Relaxed crystal structures

In4Sb2S9 (P-3c1), relaxed in HSE06:
{"group": "P-3c1", "cell": {"a": 6.68, "c": 18.072}, "sites": [["In", "4d", "1/3", "2/3", 0.0217], ["In", "4d", "1/3", "2/3", 0.3161], ["Sb", "4c", 0, 0, 0.1483], ["S", "6f", 0.3156, 0, 0.25], ["S", "12g", 0.0359, 0.3746, 0.9191]]}

Ga4Sb2S9 (P-3c1), relaxed in HSE06:
{"group": "P-3c1", "cell": {"a": 6.384, "c": 17.412}, "sites": [["Ga", "4d", "1/3", "2/3", 0.0192], ["Ga", "4d", "1/3", "2/3", 0.3147], ["Sb", "4c", 0, 0, 0.146], ["S", "6f", 0.335, 0, 0.25], ["S", "12g", 0.0338, 0.3869, 0.921]]}

Bi2In4Se9 (P-3c1), relaxed in HSE06:
{"group": "P-3c1", "cell": {"a": 7.07, "c": 19.005}, "sites": [["In", "4d", "1/3", "2/3", 0.0216], ["In", "4d", "1/3", "2/3", 0.3162], ["Bi", "4c", 0, 0, 0.1474], ["Se", "6f", 0.3185, 0, 0.25], ["Se", "12g", 0.0369, 0.3815, 0.9193]]}

In4Sb2Se9 (P-3c1), relaxed in HSE06:
{"group": "P-3c1", "cell": {"a": 7.006, "c": 18.917}, "sites": [["In", "4d", "1/3", "2/3", 0.0229], ["In", "4d", "1/3", "2/3", 0.3175], ["Sb", "4c", 0, 0, 0.1499], ["Se", "6f", 0.3153, 0, 0.25], ["Se", "12g", 0.0374, 0.373, 0.9194]]}

Bi2In4S9 (P-3c1), relaxed in HSE06:
{"group": "P-3c1", "cell": {"a": 6.747, "c": 18.151}, "sites": [["In", "4d", "1/3", "2/3", 0.0205], ["In", "4d", "1/3", "2/3", 0.3152], ["Bi", "4c", 0, 0, 0.1459], ["S", "6f", 0.3192, 0, 0.25], ["S", "12g", 0.0353, 0.3833, 0.9192]]}
